Relaxed structures from a DFT study of interstitial H near the interface of amorphous Hf0.5Zr0.5O2 on amorphous SiO2

They can include metastable forms and reference structures, such as a clean host or a free molecule. Learned potentials proposed many of the starting structures, and made any amorphous part.

A periodic cell (HHf20O150Si35Zr20, charge -1), relaxed in HSE06:
226
Lattice="11 0 0 0 11 0 0 0 24.4819" pbc="T T T"
O 6.941 3.713 0.066
Si 7.893 2.397 0.187
Hf 8.005 7.354 0.165
Zr 3.288 10.825 0.176
O 1.161 3.241 0.539
O 0.644 8.805 0.493
Hf 4.288 7.669 0.875
O 6.928 1.301 0.95
O 9.224 2.82 1.044
O 1.633 0.254 1.208
Zr 10.575 4.646 1.16
O 6.215 8.009 1.226
O 8.972 8.734 1.423
Hf 10.764 10.465 1.378
O 8.7 5.853 1.5
Zr 7.215 10.092 1.508
O 3.939 0.944 1.861
O 3.396 9.291 1.907
O 8.931 0.172 1.985
Zr 2.136 2.076 2.075
O 0.664 5.863 2.287
O 4.197 3.439 2.543
O 3.453 6.75 2.455
O 0.104 1.337 2.748
Hf 5.634 1.995 2.7
O 5.801 10.827 2.935
O 7.36 3.049 2.991
O 0.216 9.151 2.966
Hf 9.229 1.916 3.099
O 9.817 4.132 3.213
Hf 7.914 5.009 3.253
Hf 1.677 7.67 3.256
O 1.45 3.394 3.428
Zr 9.345 8.336 3.441
O 7.533 9.195 3.361
Zr 3.709 10.48 3.514
O 6.025 5.602 3.635
Zr 4.085 5.148 3.668
O 2.475 0.995 3.914
Zr 0.43 4.998 4.34
O 8.407 6.709 4.344
O 8.222 0.645 4.407
O 10.99 7.141 4.418
O 2.774 8.774 4.516
O 5.381 1.693 4.649
O 2.252 5.998 4.576
Zr 6.671 10.204 4.893
Hf 1.189 2.014 5.1
O 10.074 2.352 5.138
O 4.669 10.228 5.249
O 3.994 3.937 5.325
O 7.677 4.483 5.419
O 9.365 9.129 5.354
O 6.186 8.243 5.507
O 4.529 6.362 5.592
O 0.356 0.212 5.786
O 1.396 3.931 5.813
Zr 6.606 6.299 5.784
O 10.232 5.315 6.013
Zr 9.268 0.348 6.132
Hf 4.178 8.432 6.191
Zr 9.944 7.342 6.253
Hf 4.552 2.267 6.386
Zr 9.108 3.642 6.549
O 2.539 1.671 6.629
Hf 2.877 5.211 6.59
O 7.356 10.697 6.727
O 8.17 6.878 7.09
O 8.475 1.859 7.204
O 0.552 8.131 7.167
Zr 0.883 10.162 7.373
O 3.323 7.048 7.536
O 2.831 9.733 7.477
O 4.969 0.637 7.618
O 6.04 2.94 7.6
O 0.112 3.063 7.898
O 3.554 3.736 7.936
O 1.331 5.618 7.92
O 5.173 8.845 7.917
O 9.887 10.444 7.904
O 6.019 5.838 8.027
Zr 6.867 1.047 8.31
O 8.917 4.352 8.407
Zr 1.936 2.295 8.557
Hf 1.789 7.503 8.794
O 1.002 0.526 8.863
Hf 7.924 6.094 8.989
Hf 4.149 10.395 9.04
Zr 10.95 4.66 9.111
O 9.934 6.574 9.247
Hf 5.242 4.04 9.291
Hf 5.042 7.44 9.343
O 3.433 1.331 9.611
O 6.226 10.47 9.642
O 8.537 1.189 9.747
O 3.32 8.516 9.737
O 0.545 8.984 9.675
O 7.048 7.673 9.825
O 4.123 5.778 9.899
Zr 10.232 10.941 9.944
O 6.115 2.268 10.072
O 1.431 3.537 10.124
O 7.016 4.673 10.197
O 1.289 6.32 10.396
Hf 8.065 2.943 10.695
O 9.921 3.821 10.817
O 9.223 9.334 10.835
Zr 10.536 7.645 10.933
O 4.085 3.684 11.081
Zr 7.18 9.39 11.062
O 10.858 1.12 11.34
O 4.091 10.635 11.318
O 5.213 8.364 11.37
Hf 2.853 5.323 11.546
Hf 4.117 1.732 11.556
O 8.972 6.611 11.807
Hf 0.411 2.967 11.933
Si 4.266 9.348 12.283
O 7.348 10.887 12.306
O 7.894 2.446 12.544
O 2.356 1.645 12.561
O 1.732 4.268 12.645
O 0.552 7.353 12.589
O 5.457 1.607 12.981
O 2.863 8.997 13.012
O 3.69 6.267 13.104
O 7.359 8.12 13.056
Si 7.013 1.22 13.155
H 10.395 4.1 13.184
Si 8.458 6.897 13.292
O 5.263 9.639 13.559
Si 1.704 1.323 14.023
O 0.423 2.352 14.054
O 7.816 5.644 14.09
Si 0.17 7.1 14.131
O 1.268 10.769 14.13
O 9.6 7.534 14.243
Si 6.315 8.628 14.235
Si 2.06 9.369 14.386
Si 4.378 6.193 14.547
O 7.421 0.958 14.703
Si 10.886 3.964 14.695
O 0.308 5.591 14.653
O 5.595 7.277 14.692
O 4.865 4.655 14.768
O 1.079 8.202 14.904
O 9.32 3.742 15.142
O 2.741 1.695 15.167
O 7.221 9.382 15.329
Si 8.195 4.827 15.455
O 3.114 9.614 15.583
Si 7.705 10.861 15.83
O 3.545 6.547 15.92
Si 5.357 3.937 16.141
O 6.952 4.036 16.106
O 0.591 3.722 16.174
O 4.898 2.406 16.323
O 9.249 10.92 16.329
Si 3.412 1.868 16.617
O 8.717 5.893 16.567
O 0.397 1.243 17.123
Si 3.377 9.921 17.131
O 6.847 0.16 17.162
O 3.378 0.488 17.414
Si 0.919 2.781 17.41
O 4.644 4.683 17.393
Si 4.173 6.225 17.389
O 4.864 9.483 17.523
Si 10.013 0.551 17.612
O 2.524 2.827 17.557
O 5.559 6.997 17.685
O 2.371 9.142 18.113
Si 8.941 5.772 18.153
Si 6.141 10.17 18.201
O 9.157 1.704 18.378
O 3.116 6.627 18.534
O 8.883 4.24 18.61
O 10.287 6.532 18.612
O 7.044 8.906 18.652
O 10.262 10.422 18.742
O 0.259 3.21 18.832
Si 6.515 7.396 18.909
O 7.773 6.447 18.994
Si 9.693 3.001 19.193
Si 2.564 7.988 19.228
O 5.826 0.042 19.52
O 1.17 7.705 19.91
Si 10.657 7.22 20.023
O 5.802 7.196 20.336
Si 9.76 10.131 20.255
O 3.574 8.492 20.406
O 9.783 8.529 20.418
O 8.265 10.667 20.528
Si 6.836 0.378 20.728
O 9.457 2.843 20.79
O 7.011 1.968 20.864
O 10.489 6.138 21.221
Si 4.589 7.594 21.301
O 10.725 10.908 21.303
Si 8.127 2.778 21.71
O 3.767 6.301 21.804
O 7.585 4.255 22.047
O 6.147 10.845 22.081
O 5.265 8.419 22.538
Si 0.323 0.37 22.728
O 0.909 1.899 22.654
O 0.982 7.535 22.738
O 5.066 4.275 22.814
Si 10.634 6.585 22.778
O 2.478 4.149 22.881
Si 3.741 5.188 22.995
O 1.619 10.318 22.994
O 8.343 2.019 23.139
Si 6.069 9.682 23.166
Si 6.572 4.641 23.258
O 9.367 7.419 23.255
Si 1.896 2.807 23.584
Si 1.486 8.752 23.64
O 6.743 6.162 23.669
O 10.762 5.351 23.822
O 7.47 9.331 23.88
O 10.38 0.138 23.985
O 3.075 8.706 23.986
O 3.063 1.8 24.093
O 3.812 5.997 24.378
O 5.248 10.237 24.466

A periodic cell (Hf20O150Si35Zr20), relaxed in r2SCAN:
225
Lattice="11 0 0 0 11 0 0 0 24.4819" pbc="T T T"
O 6.954 3.709 0.122
Hf 7.985 7.348 0.141
Si 7.891 2.377 0.214
Zr 3.255 10.816 0.166
O 1.138 3.255 0.531
O 0.617 8.786 0.468
Hf 4.265 7.661 0.858
O 6.926 1.276 0.976
O 9.239 2.789 1.051
O 1.594 0.282 1.218
Zr 10.576 4.655 1.157
O 6.194 8.005 1.218
O 8.972 8.728 1.398
Hf 10.758 10.436 1.359
O 8.675 5.859 1.484
Zr 7.21 10.084 1.496
O 3.955 0.913 1.829
O 3.328 9.261 1.907
O 8.959 0.165 2.004
Zr 2.192 2.124 2.044
O 0.634 5.915 2.284
O 4.178 3.393 2.499
O 3.434 6.743 2.451
Hf 5.641 1.97 2.699
O 0.14 1.416 2.881
O 5.787 10.809 2.942
O 7.353 3.043 2.984
O 0.213 9.153 2.964
Hf 9.229 1.923 3.108
O 9.803 4.146 3.213
Hf 7.885 5.008 3.221
Hf 1.671 7.679 3.252
O 7.517 9.167 3.345
O 1.511 3.486 3.389
Zr 9.335 8.312 3.425
Zr 3.695 10.468 3.508
Zr 4.034 5.116 3.635
O 5.986 5.574 3.606
O 2.522 1.033 3.89
O 8.38 6.683 4.344
O 8.192 0.646 4.399
Zr 0.393 5.021 4.358
O 10.97 7.154 4.45
O 2.747 8.776 4.545
O 2.228 6.009 4.59
O 5.412 1.697 4.66
Zr 6.662 10.186 4.889
Hf 1.148 2.021 4.999
O 10.028 2.378 5.155
O 3.978 3.925 5.314
O 4.655 10.235 5.263
O 7.631 4.455 5.42
O 9.311 9.131 5.35
O 6.17 8.229 5.503
O 4.5 6.356 5.585
O 0.33 0.214 5.702
O 1.37 3.907 5.808
Zr 6.572 6.267 5.768
Zr 9.246 0.355 6.116
O 10.199 5.32 6.064
Hf 4.171 8.43 6.19
Zr 9.898 7.356 6.283
Hf 4.55 2.262 6.372
O 2.525 1.638 6.558
Zr 9.063 3.642 6.576
Hf 2.861 5.215 6.57
O 7.327 10.688 6.748
O 8.112 6.852 7.107
O 8.46 1.844 7.23
O 0.545 8.14 7.161
Zr 0.895 10.176 7.282
O 3.323 7.043 7.548
O 2.828 9.723 7.474
O 4.933 0.633 7.619
O 6.022 2.936 7.645
O 0.064 3.063 7.893
O 3.534 3.737 7.92
O 1.306 5.622 7.89
O 5.163 8.85 7.926
O 9.885 10.407 7.873
O 5.966 5.816 8.066
Zr 6.844 1.024 8.309
Zr 1.926 2.271 8.453
O 8.871 4.309 8.494
O 0.99 0.51 8.808
Hf 1.774 7.519 8.772
Hf 7.877 6.088 9.01
Zr 10.936 4.676 9.087
Hf 4.114 10.406 9.051
O 9.901 6.588 9.206
Hf 5.182 4.066 9.311
Hf 5.006 7.451 9.349
O 3.395 1.348 9.604
O 3.285 8.537 9.748
O 0.52 8.983 9.703
O 6.193 10.473 9.658
O 8.51 1.192 9.771
O 7.012 7.668 9.847
O 4.049 5.8 9.905
Zr 10.227 10.883 9.909
O 1.445 3.503 10.061
O 6.012 2.269 10.168
O 6.961 4.67 10.232
O 1.255 6.317 10.348
Hf 8.056 2.963 10.686
O 9.194 9.309 10.839
O 9.942 3.8 10.909
Zr 10.524 7.617 10.92
O 4.008 3.742 11.148
Zr 7.15 9.395 11.084
O 10.902 1.028 11.346
O 4.096 10.675 11.338
O 5.172 8.367 11.394
Hf 4.222 1.775 11.508
Hf 2.814 5.396 11.583
Hf 0.523 2.885 11.748
O 8.93 6.579 11.776
Si 4.246 9.381 12.302
O 7.339 10.898 12.338
O 7.884 2.468 12.538
O 1.483 4.426 12.539
O 2.384 1.765 12.56
O 0.59 7.263 12.569
O 5.456 1.626 13.036
O 2.806 9.065 12.986
O 7.352 8.121 13.083
Si 7.019 1.242 13.178
O 3.669 6.271 13.172
Si 8.424 6.868 13.263
O 5.245 9.643 13.587
Si 1.76 1.461 14.033
O 0.519 2.611 14.083
O 7.717 5.645 14.059
Si 0.212 7.066 14.113
O 9.619 7.389 14.229
O 1.278 10.913 14.154
Si 6.317 8.653 14.274
Si 2.016 9.455 14.362
Si 4.394 6.193 14.601
O 7.469 1.004 14.723
O 0.463 5.544 14.673
O 9.438 3.846 14.79
O 4.935 4.662 14.797
O 5.581 7.315 14.777
O 1.023 8.27 14.852
Si 0.035 3.996 14.972
O 2.767 1.843 15.199
Si 8.243 4.791 15.34
O 7.276 9.424 15.323
O 3.093 9.646 15.539
Si 7.808 10.892 15.825
O 7.069 3.923 16.027
O 3.505 6.471 15.957
Si 5.459 3.919 16.147
O 9.379 10.976 16.262
O 4.955 2.401 16.38
O 0.445 3.751 16.5
O 8.867 5.752 16.488
Si 3.454 1.893 16.659
Si 3.45 9.924 17.073
O 7.064 0.185 17.227
O 0.499 1.218 17.226
O 5.007 9.634 17.28
O 3.324 0.489 17.404
O 4.821 4.715 17.415
Si 4.116 6.175 17.441
Si 10.064 0.544 17.624
Si 0.987 2.733 17.63
O 2.59 2.878 17.613
O 5.331 7.157 17.82
Si 8.963 5.741 18.1
O 2.552 9.036 18.061
Si 6.221 10.191 18.16
O 9.228 1.722 18.381
O 2.978 6.45 18.559
O 10.22 6.626 18.58
O 9.024 4.25 18.671
O 7.639 6.335 18.745
O 7.049 8.886 18.655
O 10.222 10.377 18.73
Si 6.478 7.392 18.917
O 0.354 3.1 19.069
Si 2.582 7.899 19.211
Si 9.744 2.972 19.288
O 5.8 0.033 19.473
O 1.14 7.797 19.864
Si 10.639 7.259 20.007
Si 9.715 10.13 20.257
O 5.929 7.164 20.417
O 3.634 8.374 20.363
O 9.732 8.53 20.454
O 8.223 10.682 20.514
Si 6.78 0.368 20.712
O 6.944 1.96 20.874
O 9.417 2.791 20.856
O 10.495 6.133 21.172
Si 4.642 7.526 21.315
O 10.689 10.924 21.283
Si 8.066 2.745 21.741
O 3.813 6.229 21.792
O 6.077 10.805 22.048
O 7.549 4.231 22.082
O 5.241 8.375 22.576
Si 0.283 0.366 22.717
O 0.869 1.895 22.65
Si 10.619 6.563 22.743
O 0.966 7.522 22.703
O 2.441 4.141 22.855
O 5.038 4.206 22.899
Si 3.724 5.149 23.01
O 1.584 10.313 22.976
O 8.284 1.97 23.161
O 9.339 7.386 23.22
Si 6.04 9.664 23.163
Si 6.545 4.614 23.306
Si 1.858 2.808 23.571
Si 1.464 8.738 23.613
O 6.695 6.149 23.687
O 10.752 5.331 23.791
O 7.458 9.332 23.858
O 10.341 0.121 23.976
O 3.052 8.697 23.965
O 3.031 1.815 24.106
O 3.76 5.984 24.382
O 5.226 10.225 24.468

A periodic cell (HHf40O300Si70Zr40, charge +1), relaxed in HSE06:
451
Lattice="11 11 0 -11 11 0 0 0 24.4819" pbc="T T T"
Hf -2.988 7.377 0.133
O -3.945 14.708 0.1
O 7.009 14.714 0.075
Hf -2.989 18.367 0.145
Si -2.994 13.391 0.201
Si 7.967 13.401 0.199
Zr -7.735 10.775 0.265
Zr 3.287 10.774 0.257
O 0.716 19.707 0.443
O 0.751 8.704 0.473
O 1.165 3.291 0.57
O 1.182 14.293 0.575
Hf -6.697 7.62 0.927
Hf 4.31 7.609 0.925
O -3.959 12.276 0.949
O 7.012 12.284 0.956
O -1.717 2.831 1.083
O -1.685 13.814 1.094
Zr -0.406 4.687 1.153
O -4.779 8.017 1.229
O 6.227 8.02 1.23
Zr -0.388 15.678 1.167
Hf -0.209 10.31 1.28
O -9.445 11.268 1.301
O 1.581 11.262 1.31
Hf -0.233 21.306 1.258
O -1.972 8.746 1.397
O -1.978 19.752 1.395
O -2.308 5.877 1.495
Zr -3.72 10.117 1.502
Zr 7.27 10.118 1.492
O -2.299 16.872 1.499
O -7.611 9.282 1.924
O 3.415 9.281 1.913
O -7.046 11.896 1.907
O 3.97 11.897 1.897
O -1.924 11.168 2
O 9.062 11.181 1.984
Zr -8.799 13.125 2.098
Zr 2.218 13.13 2.092
O 0.636 5.913 2.321
O 0.645 16.92 2.323
O 3.427 6.716 2.506
O -6.784 14.379 2.526
O 4.208 14.381 2.528
O 3.428 17.721 2.507
Hf -5.326 12.961 2.717
Hf 5.668 12.966 2.73
O -5.156 10.822 2.943
O 5.843 10.826 2.945
O 0.22 20.112 2.945
O 0.219 1.589 3.031
O 0.221 9.102 2.96
O 0.23 12.595 3.01
O -3.607 14.021 2.994
O 7.386 14.028 2.995
Hf -1.73 1.931 3.111
Hf -1.719 12.927 3.114
O -1.187 4.167 3.232
Hf -3.121 4.998 3.198
O -1.179 15.168 3.236
Hf -3.112 15.992 3.2
Hf 1.664 7.646 3.294
O -3.441 9.17 3.323
O 7.56 9.183 3.319
Hf 1.669 18.661 3.293
O 1.655 3.568 3.447
Zr -1.649 8.292 3.431
O 1.659 14.577 3.445
Zr -1.648 19.307 3.434
Zr -7.289 10.483 3.546
Zr 3.713 10.483 3.535
O -5.045 5.518 3.633
O -5.037 16.515 3.624
Zr 3.982 5.055 3.679
Zr 3.971 16.059 3.684
O -8.448 12.041 3.969
O 2.567 12.052 3.962
O -2.66 6.674 4.323
O -2.659 17.682 4.319
Zr 0.386 5.016 4.372
O -2.776 11.625 4.386
O 8.231 11.634 4.388
Zr 0.388 16.035 4.37
O -0.056 7.134 4.474
O -8.248 8.794 4.546
O 2.743 8.793 4.544
O -0.057 18.149 4.468
O 2.205 6.014 4.655
O -5.614 12.707 4.664
O 5.382 12.712 4.676
O 2.205 17.026 4.656
Zr -4.303 10.15 4.875
Zr 6.697 10.161 4.874
Hf 1.131 2.029 5.026
Hf 1.143 13.05 5.011
O -0.993 2.398 5.226
O 4.698 10.199 5.24
O -0.991 13.392 5.214
O -1.7 9.086 5.341
O -6.3 10.202 5.252
O -1.702 20.102 5.344
O -3.387 4.447 5.422
O -7.076 14.918 5.379
O 3.907 14.921 5.377
O -3.374 15.449 5.421
O -4.832 8.217 5.487
O 6.178 8.22 5.482
O 4.505 6.333 5.618
O 4.498 17.333 5.634
Zr -4.454 6.269 5.683
O 0.305 11.227 5.653
Zr -4.442 17.272 5.674
O -10.686 11.227 5.752
O 1.296 3.908 5.87
O 1.285 14.925 5.867
O -0.82 5.324 6.07
Zr -1.764 11.407 6.113
Zr 9.231 11.41 6.128
O -0.823 16.333 6.06
Hf -6.855 8.404 6.194
Hf 4.159 8.406 6.184
Zr -1.143 7.341 6.293
Zr -1.145 18.343 6.287
Hf -6.496 13.224 6.379
Hf 4.482 13.232 6.389
Zr -1.985 3.684 6.58
Hf 2.796 5.198 6.622
Zr -1.965 14.675 6.581
Hf 2.782 16.193 6.636
O -3.658 10.684 6.728
O 7.326 10.708 6.723
O -8.519 12.667 6.657
O 2.456 12.661 6.652
O -2.936 6.769 7.099
O -2.936 17.779 7.097
O 0.505 8.108 7.191
Zr 0.921 10.156 7.175
O -2.583 12.866 7.22
O 8.411 12.879 7.226
O 0.493 19.081 7.199
Zr 0.864 21.127 7.298
O -8.188 9.739 7.406
O 2.842 9.716 7.383
O 3.221 7.04 7.529
O 3.192 18.043 7.526
O -6.08 11.59 7.593
O 4.912 11.595 7.591
O -5.033 13.906 7.647
O 5.948 13.914 7.652
O -1.093 10.369 7.788
O 9.845 10.392 7.836
O -5.888 8.769 7.949
O 5.135 8.791 7.935
O 3.48 3.731 7.996
O 1.285 5.561 8.046
O 3.465 14.718 7.989
O 0.108 3.05 8.149
O 0.081 14.04 8.121
O 1.278 16.545 8.074
O -5.154 5.779 8.194
O -5.142 16.785 8.18
Zr -4.188 11.98 8.287
Zr 6.794 12.015 8.29
Zr 1.915 2.265 8.529
O -2.138 4.294 8.516
O -2.142 15.292 8.499
Zr 1.886 13.262 8.567
O 1.026 11.417 8.721
Hf 1.699 7.471 8.83
O -10.04 11.478 8.798
Hf 1.7 18.443 8.86
Hf -3.183 6.051 9.014
Hf -6.94 10.344 9.008
Hf 4.049 10.376 9.012
Hf -3.174 17.046 9.004
Zr -0.125 4.675 9.267
O -1.17 6.542 9.305
Hf -5.815 15.021 9.285
Hf 5.142 15.029 9.32
Zr -0.135 15.652 9.285
O -1.186 17.527 9.322
Hf -6.066 7.382 9.39
Hf 4.965 7.418 9.359
O -7.621 12.28 9.587
O 3.401 12.316 9.595
O -7.783 8.516 9.721
O 3.226 8.519 9.706
O 0.459 8.928 9.733
O -4.896 10.457 9.66
O 6.101 10.474 9.662
O -2.546 12.105 9.722
O 8.462 12.158 9.723
O 0.455 19.966 9.655
O -4.037 7.633 9.841
Zr -0.802 10.771 9.783
Zr 10.149 10.858 9.827
O 6.976 7.629 9.86
O 3.896 5.812 9.997
O 3.842 16.802 10.017
O -5.009 13.207 10.131
O 6.014 13.237 10.132
O -4.049 15.604 10.237
O -4.069 4.635 10.254
O 1.447 3.603 10.434
O 1.44 14.59 10.372
O 1.148 6.276 10.502
O 1.121 17.31 10.557
O 9.093 9.318 10.726
Hf -2.986 13.872 10.673
Hf 7.997 13.917 10.675
O -1.877 9.278 10.774
O -1.114 3.722 10.948
Zr -0.557 7.635 11.003
O -1.145 14.705 10.951
Zr -0.566 18.704 10.967
Zr -3.899 9.367 11.055
Zr 7.08 9.393 11.064
O -0.083 11.967 11.112
O -6.96 14.647 11.059
O 4.026 14.656 11.104
O -0.206 0.957 11.314
O -5.853 8.338 11.347
O 5.14 8.341 11.349
O 3.921 10.602 11.333
Hf 2.723 5.145 11.423
O -7.086 10.595 11.375
Hf -6.74 12.677 11.439
Hf 4.209 12.687 11.499
Hf 2.634 16.097 11.527
Hf 0.328 2.714 11.928
O -2.075 6.584 11.901
Hf 0.31 13.669 11.946
O -2.003 17.68 12.001
Si -6.785 9.293 12.282
Si 4.191 9.31 12.26
O -3.67 10.87 12.269
O 7.372 10.901 12.27
O -8.604 12.938 12.469
O 2.392 12.881 12.458
O -3.13 13.402 12.535
O 7.908 13.436 12.542
O 0.384 18.939 12.649
O 0.422 7.517 12.697
O -3.737 8.143 13.041
O 2.908 8.713 13.039
O -5.559 12.565 12.995
O 5.473 12.585 12.995
O 1.047 15.39 13.037
O 3.467 5.901 13.093
O 7.265 8.225 13.076
O -8.024 8.649 13.107
O 3.495 16.886 13.132
Si -4 12.174 13.154
Si 7.029 12.206 13.15
Si -2.636 6.95 13.347
O 0.788 4.112 13.351
Si -2.581 18.101 13.421
O -5.768 9.692 13.513
O 5.21 9.742 13.48
O 0.289 12.963 13.817
Si -8.981 12.387 13.944
Si 1.776 12.379 13.91
O 0.369 1.652 13.952
O 1.724 10.793 13.958
O -8.797 10.838 14.106
O -3.309 5.728 14.156
Si -4.808 8.608 14.22
Si 6.169 8.692 14.233
Si 0.084 18.658 14.197
H -0.198 0.944 14.273
Si 0.045 7.433 14.252
O -1.557 7.677 14.317
O -1.332 15.228 14.313
O -3.261 16.925 14.284
Si 2.21 9.339 14.38
O -1.514 18.862 14.385
Si 4.318 6.065 14.455
O -5.598 7.245 14.503
O 5.343 7.343 14.516
Si -8.6 9.298 14.484
Si 0.263 15.616 14.483
Si 4.321 17.015 14.505
O -3.591 11.889 14.687
O 7.479 11.931 14.684
O -5.906 15.652 14.662
O 0.461 17.197 14.725
O -1.464 4.035 14.78
Si 0.118 4.46 14.8
O 4.976 15.551 14.779
O 0.339 6.038 14.985
O 0.943 8.55 14.972
O 2.731 12.971 15.043
O 0.992 19.72 15
O -8.196 13.195 15.055
Si -2.558 15.802 15.221
Si -2.762 4.802 15.38
O -3.919 9.324 15.361
O 7.074 9.411 15.372
O 3.292 9.419 15.564
O -7.578 9.211 15.723
O 3.455 6.285 15.826
Si -3.388 10.804 15.843
Si 7.751 10.847 15.83
O -3.743 14.846 15.801
O 0.715 14.92 15.865
O 3.521 17.344 15.895
O 7.091 14.822 15.981
Si -5.353 14.951 16.017
O 0.688 3.772 16.139
O 9.346 10.933 16.229
Si 5.472 14.845 16.158
O -5.974 13.484 16.316
O -1.864 10.893 16.393
O 4.85 13.368 16.429
Si -7.49 12.987 16.503
O -1.821 16.433 16.508
O -2.259 5.77 16.572
Si 3.294 12.923 16.552
O 0.197 12.494 16.897
O -7.657 11.472 16.974
O 0.446 1.296 17.051
Si 3.375 9.933 17.085
O -4.303 11.175 17.114
Si -7.592 9.892 17.187
O 7.078 11.234 17.235
O 2.973 11.48 17.178
Si 0.816 13.988 17.177
Si 4.144 6.166 17.296
O -5.915 15.838 17.269
Si 4.265 17.217 17.34
Si 1.005 2.811 17.386
O 4.895 15.719 17.407
O -5.412 7.14 17.519
O 4.901 9.922 17.49
O 2.406 13.917 17.468
O 2.615 2.829 17.556
Si 10.069 11.576 17.557
Si -1.053 11.69 17.553
O 5.158 7.374 17.654
O 2.509 8.981 18.042
O -6.234 9.601 17.955
O -8.697 9.199 18.137
Si -2.15 16.72 18.055
O -3.516 17.512 18.131
Si -2.072 5.763 18.169
Si 6.21 10.351 18.249
Si -4.833 10.262 18.314
O 9.245 12.744 18.337
O -1.928 12.824 18.34
O 3.013 6.351 18.439
O 0.06 14.522 18.515
O 3.217 17.674 18.475
O -0.731 6.551 18.583
O -3.902 8.98 18.642
O -2.104 4.258 18.709
Si 6.377 7.474 18.71
O 6.948 8.984 18.7
O 10.307 10.444 18.685
O -0.622 10.637 18.705
O -0.968 17.607 18.66
O 0.321 3.265 18.779
Si -4.497 7.477 18.81
O -3.278 6.476 18.913
O -2.382 15.355 18.872
Si 2.641 7.792 19.132
Si -1.231 3.021 19.197
Si -1.39 14.127 19.151
Si 2.547 18.976 19.19
O -5.007 11.194 19.598
O 5.921 11.227 19.557
O 1.142 18.542 19.763
O 1.248 7.623 19.862
Si -0.295 7.245 19.973
Si -0.391 18.223 20.019
O 5.962 7.023 20.214
O -5.276 7.26 20.199
Si -1.091 10.224 20.202
Si 9.848 10.186 20.224
O 3.718 8.276 20.255
O -1.09 8.618 20.3
O -1.143 19.594 20.446
O -7.544 8.47 20.451
O 8.369 10.755 20.514
O -2.571 10.756 20.559
O -1.4 2.838 20.802
Si -3.988 11.477 20.799
Si 6.95 11.476 20.764
O -1.38 13.886 20.766
O -3.825 13.065 20.926
O 7.132 13.06 20.913
O -0.536 6.195 21.191
Si 4.762 7.481 21.207
O 10.873 10.947 21.23
O -0.557 17.148 21.223
Si -6.416 7.629 21.263
O -0.073 10.917 21.258
Si -2.72 2.827 21.743
Si -2.679 13.85 21.743
O 3.95 6.231 21.825
O 3.857 17.31 21.846
O -3.255 4.304 22.096
O -4.69 10.941 22.138
O 6.269 10.913 22.101
O -3.24 15.312 22.114
O 5.398 8.444 22.364
O -5.682 8.509 22.43
O 0.986 1.883 22.698
Si -0.353 6.619 22.748
O 1.025 7.532 22.674
Si 0.436 11.347 22.717
Si -10.59 11.352 22.694
O 0.996 12.883 22.711
O 1.02 18.527 22.656
O -5.819 15.195 22.849
O 5.163 15.258 22.788
Si -0.347 17.599 22.767
O 2.577 4.114 22.916
O 2.571 15.129 22.917
Si 3.866 5.128 23.02
O -9.298 10.296 23.014
O 1.732 10.296 23.046
Si 3.839 16.169 23.007
Si 6.099 9.7 23.117
Si -4.916 9.739 23.154
O -2.467 13.069 23.167
O 8.477 13.05 23.168
Si -4.344 4.64 23.255
O -1.597 7.477 23.251
Si -4.326 15.622 23.283
O -1.593 18.45 23.273
Si 1.935 2.815 23.645
Si 1.591 8.689 23.608
Si 1.948 13.822 23.646
Si 1.57 19.697 23.588
O -4.223 6.17 23.659
O -4.236 17.156 23.68
O -0.227 5.393 23.813
O -0.201 16.38 23.831
O -3.538 9.349 23.915
O 7.475 9.341 23.898
O -0.564 11.037 23.916
O 10.415 11.044 23.896
O -7.861 8.637 23.994
O 3.166 8.619 23.984
O -7.953 12.812 24.272
O 3.062 12.818 24.269
O 3.91 5.932 24.413
O -5.776 10.294 24.426
O 5.229 10.254 24.387
O 3.91 16.944 24.416
